Relaxed surfaces of Sr2NiO4 (Pnma)

Miller indices refer to the conventional cell with roughly a = 7.2 Å, b = 5.8 Å, c = 9.9 Å. A slab's termination, or an adsorbate's site, needn't be the most stable one. Unless it was free, the lattice is the bulk crystal's, which may come from another functional.

A (001) slab (16 Ni, 64 O and 32 Sr atoms), relaxed in r2SCAN with the first 56 atoms held:
112
Lattice="7.1906 0 0 0.0779 11.2821 0 0 0 34.3174" pbc="T T F"
Sr 3.564 4.168 12.726
Sr 3.603 9.809 12.726
O 1.348 2.815 13.106
O 1.32 5.59 13.132
O 1.387 8.457 13.106
O 1.359 11.232 13.132
Ni 2.082 1.343 13.845
O 5.901 4.185 13.777
Ni 2.121 6.984 13.845
O 5.94 9.826 13.777
O 3.826 1.417 13.903
O 3.865 7.058 13.903
Sr 6.245 1.463 13.972
Sr 6.284 7.104 13.972
Sr 0.984 4.178 15.319
Sr 1.023 9.819 15.319
O 3.404 4.225 15.388
Ni 5.148 4.298 15.446
O 3.443 9.866 15.388
Ni 5.187 9.939 15.446
O 1.329 1.456 15.514
O 1.368 7.097 15.514
O 5.91 0.051 16.158
O 5.882 2.826 16.185
O 5.949 5.692 16.158
O 5.921 8.467 16.185
Sr 3.666 1.474 16.564
Sr 3.705 7.115 16.564
Sr 0.07 1.474 17.753
Sr 0.109 7.115 17.753
O 2.286 2.826 18.133
O 2.325 8.467 18.133
O 2.315 0.051 18.159
O 2.354 5.692 18.159
O 4.924 1.456 18.803
O 4.963 7.097 18.803
O 6.999 4.225 18.929
Ni 1.553 4.298 18.871
Ni 1.592 9.939 18.871
O 7.038 9.866 18.929
Sr 4.58 4.178 18.998
Sr 4.619 9.819 18.998
Sr 2.65 1.463 20.346
Sr 2.689 7.104 20.346
O 0.23 1.417 20.414
O 0.269 7.058 20.414
Ni 5.677 1.343 20.473
O 2.305 4.185 20.54
Ni 5.716 6.984 20.473
O 2.344 9.826 20.54
O 4.943 2.815 21.211
O 4.915 5.59 21.185
O 4.982 8.457 21.211
O 4.954 11.232 21.185
Sr 7.159 4.168 21.591
Sr 7.198 9.809 21.591
Sr 0.304 1.111 7.929
Sr 0.342 6.75 7.928
O 2.252 2.617 8.147
O 2.289 8.258 8.146
O 2.412 5.529 8.335
O 2.451 11.171 8.335
O 5.192 1.51 8.634
O 5.231 7.151 8.634
O 6.975 4.331 8.658
O 7.013 9.974 8.66
Ni 1.529 4.041 8.844
Ni 1.567 9.682 8.843
Sr 4.515 4.112 8.95
Sr 4.553 9.754 8.95
O 0.24 1.233 10.416
Ni 5.66 1.35 10.365
Sr 2.63 1.36 10.43
O 0.279 6.872 10.415
Sr 2.669 7.001 10.429
Ni 5.699 6.991 10.365
O 2.229 3.973 10.545
O 2.268 9.613 10.545
O 4.825 5.582 11.032
O 4.864 11.223 11.032
O 4.979 2.797 11.156
O 5.019 8.438 11.157
Sr 7.136 4.229 11.536
Sr 7.175 9.87 11.536
Sr 3.541 4.229 22.781
Sr 3.58 9.87 22.781
O 1.385 2.797 23.161
O 1.423 8.438 23.161
O 1.23 5.582 23.285
O 1.269 11.223 23.285
O 5.824 3.972 23.773
O 5.863 9.614 23.772
O 3.835 1.231 23.902
Sr 6.225 1.36 23.889
O 3.874 6.874 23.901
Sr 6.264 7.001 23.888
Ni 2.065 1.35 23.952
Ni 2.103 6.991 23.952
Sr 0.919 4.112 25.367
Sr 0.958 9.753 25.368
Ni 5.123 4.041 25.474
Ni 5.163 9.682 25.474
O 1.597 1.51 25.684
O 3.379 4.333 25.657
O 1.636 7.151 25.683
O 3.419 9.972 25.66
O 6.007 5.53 25.982
O 6.046 11.171 25.982
O 5.845 2.617 26.171
O 5.886 8.258 26.17
Sr 3.899 1.109 26.389
Sr 3.938 6.752 26.389

A (101) slab (16 Ni, 64 O and 32 Sr atoms, net moment 0.7 μB), relaxed in r2SCAN with the first 46 atoms held:
112
Lattice="11.2824 0 0 -0.0497 12.3597 0 0 0 27.1201" pbc="T T F"
O 4.223 3.613 11.421
O 9.864 3.613 11.421
Ni 1.333 5.625 11.582
Ni 6.974 5.625 11.582
O 2.8 6.659 11.758
O 5.575 6.665 11.811
O 8.441 6.659 11.758
O 11.216 6.665 11.811
Sr 1.474 2.492 11.877
Sr 7.115 2.492 11.877
Sr 4.142 8.742 11.975
Sr 9.784 8.742 11.975
O 1.415 12.299 12.155
O 7.056 12.299 12.155
Ni 1.308 10.503 12.514
Ni 6.949 10.503 12.514
Sr 4.135 12.352 12.564
Sr 9.776 12.352 12.564
O 1.44 4.706 13.166
O 7.081 4.706 13.166
Sr 4.16 5.076 13.348
Sr 9.801 5.076 13.348
O 2.775 10.335 13.548
O 8.416 10.335 13.548
O 5.55 10.384 13.572
O 11.191 10.384 13.572
O 0.042 1.976 13.895
O 2.817 2.025 13.919
O 5.683 1.976 13.895
O 8.458 2.025 13.919
Sr 1.431 7.284 14.119
Sr 7.073 7.284 14.119
O 4.151 7.654 14.301
O 9.793 7.654 14.301
Sr 1.456 0.008 14.902
Sr 7.098 0.008 14.902
Ni 4.284 1.857 14.953
Ni 9.925 1.857 14.953
O 4.176 0.061 15.312
O 9.817 0.061 15.312
Sr 1.449 3.617 15.492
Sr 7.09 3.617 15.492
Sr 4.118 9.867 15.59
Sr 9.759 9.867 15.59
O 0.017 5.695 15.656
O 5.658 5.695 15.656
Sr 1.564 3.11 8.302
Sr 7.307 3.125 8.313
O 5.813 10.038 8.338
O 0.166 10.063 8.327
O 4.003 3.704 8.481
O 9.768 3.659 8.476
O 2.714 10.25 8.451
O 8.353 10.284 8.487
O 1.417 5.62 8.857
O 7.266 5.606 8.854
Ni 4.268 9.928 9.039
Ni 9.915 9.953 9.044
Sr 1.501 8.201 9.173
Sr 7.174 8.193 9.178
O 4.148 8.139 9.368
O 9.804 8.155 9.359
O 5.815 1.739 9.729
Sr 1.279 11.82 9.729
Sr 6.866 11.838 9.724
O 0.176 1.685 9.777
Sr 9.905 5.731 9.827
O 2.805 1.565 9.872
O 8.45 1.569 9.882
Ni 4.266 2.605 9.895
Ni 9.931 2.581 9.926
Sr 4.193 5.729 9.851
O 1.204 4.695 9.998
O 6.772 4.747 9.959
O 4.443 10.955 10.505
O 10.113 10.953 10.518
O 1.532 9.478 11.14
O 7.156 9.47 11.146
O 8.414 5.651 15.749
O 2.75 5.846 15.688
Ni 4.244 6.771 15.868
Ni 9.865 6.755 15.893
O 6.571 8.683 16.144
O 1.098 8.72 16.195
O 4.15 2.893 16.343
O 9.849 2.852 16.364
O 1.533 1.427 17.104
O 7.269 1.437 17.103
O 8.326 10.681 17.504
Sr 1.283 6.634 17.585
Sr 6.957 6.656 17.564
Ni 6.768 9.783 17.591
O 2.69 10.706 17.57
Sr 3.917 0.513 17.721
Sr 9.635 0.497 17.718
O 4.172 6.972 17.679
Ni 1.183 9.739 17.698
O 9.743 7.101 17.762
O 5.269 10.747 17.758
O 10.947 10.66 17.865
Sr 9.593 4.456 17.984
O 1.603 4.209 18.11
O 7.087 4.214 18.123
Sr 4.096 4.402 18.059
Ni 0.874 2.54 18.311
Ni 6.53 2.461 18.313
O 6.923 8.644 19.039
Sr 4.03 9.06 18.977
Sr 9.433 9.094 19.016
O 5.027 2.309 19.129
O 10.637 2.411 19.099
O 1.551 8.585 19.05

A (210) slab (16 Ni, 64 O and 32 Sr atoms, net moment 7.8 μB), relaxed in r2SCAN with the first 44 atoms held:
112
Lattice="10.0529 0 0 0 13.4208 0 0 0 27.338" pbc="T T F"
Sr 3.107 3.486 11.419
Sr 1.919 10.197 11.419
O 5.769 3.448 11.584
O 9.31 10.158 11.584
O 8.514 1.666 11.766
O 9.184 6.707 11.829
O 6.566 8.377 11.766
O 5.895 13.417 11.829
O 3.487 1.15 12.55
O 0.869 2.82 12.487
O 1.539 7.86 12.55
O 4.158 9.53 12.487
O 4.284 6.079 12.731
O 0.743 12.789 12.731
Sr 6.945 6.04 12.897
Sr 8.134 12.751 12.897
Ni 9.252 2.507 13.18
Ni 5.827 9.217 13.18
O 8.54 4.112 13.262
O 6.539 10.823 13.262
Sr 5.7 2.098 13.593
Sr 9.379 8.809 13.593
Sr 0.674 5.481 13.745
Sr 4.353 12.191 13.745
O 3.513 3.467 14.076
O 1.513 10.178 14.076
Ni 4.226 5.073 14.158
Ni 0.801 11.783 14.158
Sr 1.919 1.539 14.441
Sr 3.107 8.25 14.441
O 9.31 1.5 14.607
O 5.769 8.211 14.607
O 8.514 6.43 14.788
O 6.566 13.14 14.788
O 5.895 4.76 14.851
O 9.184 11.47 14.851
O 4.158 0.872 15.509
O 0.869 7.583 15.509
O 3.487 5.913 15.572
O 1.539 12.623 15.572
O 0.743 4.132 15.754
O 4.284 10.842 15.754
Sr 8.134 4.093 15.919
Sr 6.945 10.803 15.919
O 1.964 3.651 7.445
O 3.062 10.361 7.445
O 1.848 0.891 7.51
O 3.179 7.601 7.51
Ni 0.981 2.319 7.91
Ni 4.046 9.029 7.91
Sr 4.132 2.407 8.128
Sr 0.894 9.117 8.128
Sr 2.089 5.743 8.635
Sr 2.938 12.453 8.635
O 6.371 3.148 8.733
O 8.709 9.858 8.733
O 9.759 2.39 9.067
O 5.32 9.1 9.067
O 5.088 0.02 9.284
O 9.991 6.731 9.284
O 4.093 4.597 9.464
O 0.934 11.307 9.464
Sr 7.182 1.152 9.878
Sr 7.897 7.862 9.878
O 3.039 1.392 10.035
Ni 5.821 4.277 9.992
O 1.988 8.102 10.035
Ni 9.258 10.987 9.992
O 6.827 5.719 10.294
O 8.253 12.429 10.294
Sr 9.164 4.484 10.572
Sr 5.916 11.195 10.572
Sr 0.735 0.787 10.865
Sr 4.291 7.497 10.865
Ni 4.249 0.394 11.013
O 1.456 5.326 11.043
Ni 0.778 7.104 11.013
O 3.57 12.037 11.043
Ni 5.804 0.475 16.325
O 6.483 2.253 16.295
Ni 9.275 7.186 16.325
O 8.597 8.963 16.295
Sr 9.318 0.082 16.473
Sr 5.762 6.793 16.473
Sr 4.137 3.095 16.766
Sr 0.889 9.805 16.766
O 1.8 1.86 17.044
O 3.226 8.571 17.044
Ni 0.795 3.302 17.346
O 8.065 6.187 17.303
Ni 4.232 10.013 17.346
O 7.014 12.898 17.303
Sr 2.156 6.428 17.46
Sr 2.87 13.138 17.46
O 9.119 2.982 17.874
O 5.96 9.693 17.874
O 4.965 0.849 18.054
O 0.062 7.559 18.054
O 4.733 5.189 18.271
O 0.293 11.9 18.271
O 1.344 4.431 18.605
O 3.682 11.142 18.605
Sr 7.115 1.837 18.704
Sr 7.964 8.547 18.704
Sr 9.158 5.172 19.21
Sr 5.921 11.883 19.21
Ni 6.007 5.261 19.428
Ni 9.072 11.971 19.428
O 6.874 6.688 19.828
O 8.205 13.399 19.828
O 6.991 3.929 19.894
O 8.088 10.639 19.894

A (210) slab (16 Ni, 64 O and 32 Sr atoms, net moment 15.5 μB), relaxed in r2SCAN with the first 44 atoms held:
112
Lattice="10.0529 0 0 0 13.4208 0 0 0 27.338" pbc="T T F"
Sr 3.107 3.486 11.419
Sr 1.919 10.197 11.419
O 5.769 3.448 11.584
O 9.31 10.158 11.584
O 8.514 1.666 11.766
O 9.184 6.707 11.829
O 6.566 8.377 11.766
O 5.895 13.417 11.829
O 3.487 1.15 12.55
O 0.869 2.82 12.487
O 1.539 7.86 12.55
O 4.158 9.53 12.487
O 4.284 6.079 12.731
O 0.743 12.789 12.731
Sr 6.945 6.04 12.897
Sr 8.134 12.751 12.897
Ni 9.252 2.507 13.18
Ni 5.827 9.217 13.18
O 8.54 4.112 13.262
O 6.539 10.823 13.262
Sr 5.7 2.098 13.593
Sr 9.379 8.809 13.593
Sr 0.674 5.481 13.745
Sr 4.353 12.191 13.745
O 3.513 3.467 14.076
O 1.513 10.178 14.076
Ni 4.226 5.073 14.158
Ni 0.801 11.783 14.158
Sr 1.919 1.539 14.441
Sr 3.107 8.25 14.441
O 9.31 1.5 14.607
O 5.769 8.211 14.607
O 8.514 6.43 14.788
O 6.566 13.14 14.788
O 5.895 4.76 14.851
O 9.184 11.47 14.851
O 4.158 0.872 15.509
O 0.869 7.583 15.509
O 3.487 5.913 15.572
O 1.539 12.623 15.572
O 0.743 4.132 15.754
O 4.284 10.842 15.754
Sr 8.134 4.093 15.919
Sr 6.945 10.803 15.919
O 1.825 0.948 7.468
O 1.915 3.705 7.529
O 3.201 7.659 7.468
O 3.112 10.415 7.529
Ni 0.926 2.346 7.924
Ni 4.101 9.057 7.924
Sr 4.061 2.446 8.14
Sr 0.966 9.157 8.14
Sr 2.116 5.823 8.629
Sr 2.91 12.534 8.629
O 6.324 3.169 8.728
O 8.755 9.879 8.728
O 9.69 2.385 9.071
O 5.389 9.096 9.071
O 5.059 0.106 9.303
O 10.02 6.817 9.303
O 4.08 4.648 9.501
O 0.947 11.358 9.501
Sr 7.183 1.186 9.876
Sr 7.897 7.896 9.876
O 2.953 1.393 10.04
Ni 5.813 4.296 9.995
O 2.073 8.104 10.04
Ni 9.267 11.006 9.995
O 6.824 5.733 10.288
O 8.255 12.444 10.288
Sr 9.155 4.512 10.581
Sr 5.925 11.223 10.581
Sr 0.695 0.778 10.849
Sr 4.331 7.489 10.849
Ni 4.25 0.441 11.001
Ni 0.776 7.152 11.001
O 1.406 5.447 11.069
O 3.621 12.158 11.069
Ni 5.803 0.428 16.337
O 6.432 2.132 16.27
Ni 9.277 7.138 16.337
O 8.647 8.842 16.27
Sr 9.358 0.09 16.489
Sr 5.722 6.801 16.489
Sr 4.128 3.067 16.757
Sr 0.898 9.778 16.757
O 1.798 1.846 17.051
O 3.229 8.556 17.051
Ni 0.786 3.283 17.343
O 7.98 6.186 17.298
Ni 4.24 9.994 17.343
O 7.1 12.896 17.298
Sr 2.156 6.393 17.463
Sr 2.87 13.104 17.463
O 9.106 2.931 17.837
O 5.973 9.642 17.837
O 4.994 0.762 18.035
O 0.033 7.473 18.035
O 4.664 5.194 18.267
O 0.363 11.904 18.267
O 1.298 4.41 18.611
O 3.729 11.121 18.611
Sr 7.143 1.756 18.709
Sr 7.937 8.466 18.709
Sr 9.087 5.133 19.198
Sr 5.992 11.843 19.198
Ni 5.952 5.233 19.414
Ni 9.127 11.944 19.414
O 6.941 3.874 19.809
O 8.138 10.585 19.809
O 6.852 6.631 19.87
O 8.228 13.341 19.87

A (010) slab (8 Ni, 32 O and 16 Sr atoms, net moment 2.9 μB), relaxed in r2SCAN with the first 24 atoms held:
56
Lattice="7.1906 0 0 0 10.0529 0 0 0 26.7833" pbc="T T F"
O 1.29 0.869 11.936
Sr 3.627 1.919 11.918
Sr 0.031 3.107 11.918
O 4.885 4.158 11.936
Sr 2.611 5.7 11.929
Sr 6.206 9.379 11.929
O 0.191 5.769 11.975
Ni 5.638 5.827 12.048
Ni 2.043 9.252 12.048
O 3.787 9.31 11.975
O 5.871 1.513 13.341
O 2.276 3.513 13.341
O 4.837 6.539 13.442
O 1.242 8.54 13.442
Ni 5.07 0.801 14.735
Ni 1.475 4.226 14.735
O 3.326 0.743 14.808
O 6.921 4.284 14.808
O 2.227 5.895 14.847
O 5.823 9.184 14.847
Sr 0.906 0.674 14.855
Sr 4.502 4.353 14.855
Sr 7.081 6.945 14.865
Sr 3.486 8.134 14.865
O 6.518 1.056 7.878
O 2.559 3.405 7.873
Ni 1.593 4.339 8.926
Ni 5.353 0.635 9
O 7.03 4.497 8.98
O 3.612 0.582 9.187
Sr 1.309 1.241 9.297
O 2.295 5.995 9.344
Sr 4.65 4.009 9.357
O 5.795 8.996 9.399
Sr 7.184 6.917 9.504
Sr 3.546 8.143 9.501
O 5.743 1.827 10.319
O 2.151 3.404 10.507
O 4.953 6.427 10.458
O 1.35 8.665 10.457
O 5.755 1.401 16.325
O 2.168 3.639 16.326
O 1.367 8.43 16.276
O 4.965 6.854 16.464
Sr 3.524 1.891 17.279
Sr 7.162 3.117 17.283
O 1.223 0.969 17.44
O 4.913 3.969 17.385
Sr 6.058 9.035 17.426
Sr 2.209 6.268 17.486
O 7.096 5.609 17.597
Ni 5.355 5.661 17.783
O 3.678 9.523 17.804
Ni 1.924 9.366 17.857
O 4.19 6.083 18.905
O 0.959 8.431 18.91

A (011) slab (24 Ni, 96 O and 48 Sr atoms), relaxed in r2SCAN with the first 64 atoms held:
168
Lattice="7.1906 0 0 0.0779 23.0549 0 0 0 29.6872" pbc="T T F"
Sr 3.666 2.395 12.038
Sr 3.705 13.922 12.038
Sr 7.159 8.096 12.148
Sr 7.198 19.624 12.148
Sr 0.07 3.431 12.619
Sr 0.109 14.959 12.619
Sr 3.564 9.133 12.73
Sr 3.603 20.66 12.73
O 5.91 1.344 13.08
O 4.924 4.338 13.149
O 4.943 7.103 13.141
O 5.949 12.872 13.08
O 4.963 15.866 13.149
O 4.982 18.631 13.141
O 5.901 10.058 13.228
O 5.94 21.585 13.228
Ni 5.109 0.041 13.947
Sr 2.65 5.687 13.898
Ni 5.148 11.568 13.947
Sr 2.689 17.214 13.898
O 0.23 5.724 13.972
Sr 0.984 11.399 13.989
O 3.404 11.482 13.983
O 0.269 17.252 13.972
Sr 1.023 22.927 13.989
O 3.443 23.009 13.983
O 2.315 3.089 14.059
Ni 5.677 5.739 14.064
O 1.348 8.803 14.095
O 2.354 14.616 14.059
Ni 5.716 17.266 14.064
O 1.387 20.33 14.095
Ni 1.514 3.028 15.623
O 4.876 5.678 15.628
O 5.882 11.492 15.592
Ni 1.553 14.555 15.623
O 4.915 17.206 15.628
O 5.921 23.019 15.592
O 6.96 3.043 15.716
Ni 2.082 8.726 15.74
O 3.826 8.813 15.705
Sr 6.245 8.895 15.698
O 6.999 14.57 15.716
Ni 2.121 20.254 15.74
O 3.865 20.34 15.705
Sr 6.284 20.423 15.698
Sr 4.541 3.08 15.79
Sr 4.58 14.608 15.79
O 2.247 1.664 16.546
O 2.266 4.429 16.538
O 1.329 10.237 16.459
O 2.286 13.191 16.546
O 2.305 15.956 16.538
O 1.368 21.764 16.459
O 1.281 7.423 16.607
O 1.32 18.95 16.607
Sr 3.666 11.162 16.957
Sr 3.705 22.689 16.957
Sr 7.12 5.336 17.068
Sr 7.159 16.863 17.068
Sr 0.031 0.671 17.539
Sr 0.07 12.198 17.539
Sr 3.525 6.372 17.649
Sr 3.564 17.9 17.649
O 6.542 3.797 8.007
Sr 6.844 6.102 8.017
O 4.31 9.559 8.028
O 6.582 15.324 8.007
Sr 6.884 17.63 8.017
O 4.349 21.087 8.028
Sr 4.023 0.338 8.126
Sr 4.062 11.866 8.126
O 3.617 2.695 8.598
O 7.191 8.468 8.571
O 3.656 14.223 8.597
O 7.23 19.996 8.571
O 4.772 6.95 8.802
O 4.811 18.477 8.802
O 1.769 0.05 8.93
O 6.094 1.247 8.928
O 1.95 6.006 8.888
O 1.808 11.577 8.93
O 6.133 12.775 8.928
O 1.989 17.533 8.888
Ni 5.325 2.933 8.951
Ni 5.475 8.614 8.962
Ni 5.364 14.46 8.951
Ni 5.514 20.142 8.962
Sr 1.16 2.54 9.176
Sr 2.388 8.523 9.212
Sr 1.199 14.067 9.176
Sr 2.426 20.05 9.212
Ni 1.487 5.776 10.554
Ni 1.526 17.304 10.554
O 5.565 3.394 10.675
O 5.22 9.003 10.698
Ni 2.17 11.488 10.685
O 5.604 14.922 10.675
O 5.259 20.53 10.698
Ni 2.209 23.016 10.685
O 3.881 0.212 10.757
O 6.949 5.947 10.755
O 3.919 11.74 10.757
O 6.988 17.475 10.755
Sr 4.528 5.72 10.908
Sr 6.297 11.355 10.916
Sr 4.567 17.248 10.908
Sr 6.336 22.883 10.916
O 2.159 4.263 11.316
O 2.198 15.791 11.315
O 1.452 9.999 11.374
O 1.491 21.526 11.374
O 1.254 1.346 11.497
O 2.353 7.112 11.515
O 1.293 12.873 11.497
O 2.392 18.64 11.515
O 4.838 1.655 18.172
O 5.937 7.421 18.19
O 4.877 13.182 18.172
O 5.976 18.949 18.19
O 5.777 10.296 18.313
O 5.816 21.823 18.313
O 5.031 4.504 18.372
O 5.07 16.031 18.372
Sr 2.663 3.047 18.78
Sr 0.933 8.939 18.771
Sr 2.702 14.574 18.779
Sr 0.972 20.467 18.771
O 0.241 2.819 18.932
O 3.31 8.555 18.93
O 0.28 14.347 18.932
O 3.349 20.082 18.93
O 1.626 5.373 19.012
Ni 5.059 8.806 19.002
O 2.009 11.291 18.989
O 1.665 16.9 19.012
Ni 5.098 20.334 19.002
O 2.048 22.819 18.989
Ni 5.704 2.991 19.133
Ni 5.743 14.518 19.133
Sr 4.803 0.244 20.475
Sr 6.03 6.227 20.511
Sr 4.842 11.772 20.475
Sr 6.069 17.755 20.511
Ni 1.715 0.153 20.726
Ni 1.866 5.834 20.736
Ni 1.754 11.68 20.726
Ni 1.905 17.361 20.736
O 5.241 2.761 20.799
O 1.096 7.52 20.759
O 5.422 8.717 20.757
O 5.28 14.289 20.799
O 1.135 19.047 20.759
O 5.461 20.245 20.757
O 2.419 1.817 20.885
O 2.458 13.345 20.885
O 7.19 0.299 21.116
O 3.574 6.072 21.09
O 7.229 11.826 21.116
O 3.613 17.599 21.089
Sr 3.167 8.429 21.561
Sr 3.206 19.956 21.561
Sr 0.346 2.664 21.67
O 0.648 4.97 21.68
O 2.919 10.735 21.659
Sr 0.385 14.192 21.67
O 0.687 16.498 21.68
O 2.958 22.263 21.659

A (011) slab (24 Ni, 96 O and 48 Sr atoms), relaxed in r2SCAN with the first 64 atoms held:
168
Lattice="7.1906 0 0 0.0779 23.0549 0 0 0 29.6872" pbc="T T F"
Sr 3.666 2.395 12.038
Sr 3.705 13.922 12.038
Sr 7.159 8.096 12.148
Sr 7.198 19.624 12.148
Sr 0.07 3.431 12.619
Sr 0.109 14.959 12.619
Sr 3.564 9.133 12.73
Sr 3.603 20.66 12.73
O 5.91 1.344 13.08
O 4.924 4.338 13.149
O 4.943 7.103 13.141
O 5.949 12.872 13.08
O 4.963 15.866 13.149
O 4.982 18.631 13.141
O 5.901 10.058 13.228
O 5.94 21.585 13.228
Ni 5.109 0.041 13.947
Sr 2.65 5.687 13.898
Ni 5.148 11.568 13.947
Sr 2.689 17.214 13.898
O 0.23 5.724 13.972
Sr 0.984 11.399 13.989
O 3.404 11.482 13.983
O 0.269 17.252 13.972
Sr 1.023 22.927 13.989
O 3.443 23.009 13.983
O 2.315 3.089 14.059
Ni 5.677 5.739 14.064
O 1.348 8.803 14.095
O 2.354 14.616 14.059
Ni 5.716 17.266 14.064
O 1.387 20.33 14.095
Ni 1.514 3.028 15.623
O 4.876 5.678 15.628
O 5.882 11.492 15.592
Ni 1.553 14.555 15.623
O 4.915 17.206 15.628
O 5.921 23.019 15.592
O 6.96 3.043 15.716
Ni 2.082 8.726 15.74
O 3.826 8.813 15.705
Sr 6.245 8.895 15.698
O 6.999 14.57 15.716
Ni 2.121 20.254 15.74
O 3.865 20.34 15.705
Sr 6.284 20.423 15.698
Sr 4.541 3.08 15.79
Sr 4.58 14.608 15.79
O 2.247 1.664 16.546
O 2.266 4.429 16.538
O 1.329 10.237 16.459
O 2.286 13.191 16.546
O 2.305 15.956 16.538
O 1.368 21.764 16.459
O 1.281 7.423 16.607
O 1.32 18.95 16.607
Sr 3.666 11.162 16.957
Sr 3.705 22.689 16.957
Sr 7.12 5.336 17.068
Sr 7.159 16.863 17.068
Sr 0.031 0.671 17.539
Sr 0.07 12.198 17.539
Sr 3.525 6.372 17.649
Sr 3.564 17.9 17.649
O 6.566 3.779 8.007
Sr 6.901 6.088 8.049
O 4.235 9.514 7.999
O 6.605 15.307 8.008
Sr 6.94 17.616 8.049
O 4.274 21.041 8
Sr 4.046 0.307 8.12
Sr 4.085 11.835 8.12
O 3.647 2.673 8.546
O 7.1 8.525 8.459
O 3.686 14.201 8.545
O 7.139 20.053 8.459
O 4.774 6.911 8.767
O 4.813 18.438 8.767
O 1.79 0.005 8.916
O 6.117 1.229 8.909
Ni 5.346 2.907 8.949
O 1.951 6.126 8.887
Ni 5.403 8.574 8.933
O 1.829 11.533 8.916
O 6.156 12.757 8.909
Ni 5.385 14.435 8.949
O 1.99 17.654 8.887
Ni 5.442 20.101 8.933
Sr 1.188 2.495 9.128
Sr 1.227 14.023 9.128
Sr 2.26 8.63 9.201
Sr 2.299 20.157 9.201
Ni 1.552 5.792 10.583
Ni 1.591 17.32 10.583
O 5.55 3.378 10.668
O 6.976 6.043 10.656
O 5.225 8.991 10.659
Ni 2.188 11.494 10.683
O 5.589 14.906 10.668
O 7.015 17.571 10.656
O 5.264 20.518 10.659
Ni 2.227 23.022 10.683
O 3.903 0.207 10.755
O 3.942 11.735 10.754
Sr 4.599 5.739 10.913
Sr 6.316 11.367 10.926
Sr 4.638 17.267 10.913
Sr 6.355 22.894 10.926
O 2.151 4.258 11.269
O 2.19 15.786 11.269
O 1.441 9.999 11.368
O 1.48 21.526 11.368
O 1.257 1.366 11.469
O 2.382 7.121 11.544
O 1.296 12.893 11.469
O 2.421 18.648 11.544
O 4.809 1.646 18.143
O 4.848 13.173 18.143
O 5.933 7.401 18.219
O 5.972 18.929 18.219
O 5.788 10.296 18.32
O 5.827 21.823 18.319
O 5.039 4.509 18.418
O 5.078 16.036 18.418
Sr 2.592 3.028 18.775
Sr 0.914 8.927 18.761
Sr 2.631 14.555 18.775
Sr 0.953 20.455 18.761
O 3.288 8.56 18.933
O 3.327 20.087 18.933
O 0.215 2.724 19.031
O 1.64 5.389 19.02
Ni 5.042 8.8 19.004
O 2.004 11.303 19.028
O 0.254 14.251 19.031
O 1.679 16.916 19.02
Ni 5.081 20.328 19.004
O 2.043 22.831 19.028
Ni 5.638 2.975 19.104
Ni 5.677 14.502 19.104
Sr 4.931 0.137 20.487
Sr 4.97 11.665 20.487
Sr 6.002 6.271 20.559
Sr 6.041 17.799 20.559
Ni 1.845 5.86 20.738
Ni 1.884 17.387 20.738
Ni 1.788 0.193 20.754
O 5.24 2.641 20.8
O 1.074 7.538 20.778
O 5.401 8.762 20.772
Ni 1.827 11.721 20.754
O 5.279 14.169 20.8
O 1.113 19.065 20.778
O 5.44 20.289 20.771
O 2.417 1.857 20.92
O 2.456 13.384 20.92
O 3.544 6.094 21.142
O 3.583 17.621 21.142
O 0.09 0.242 21.228
O 0.129 11.769 21.228
Sr 0.289 2.678 21.638
Sr 3.145 8.46 21.567
Sr 0.329 14.206 21.638
Sr 3.184 19.987 21.567
O 0.625 4.987 21.68
O 2.995 10.781 21.688
O 0.664 16.515 21.68
O 3.034 22.308 21.688
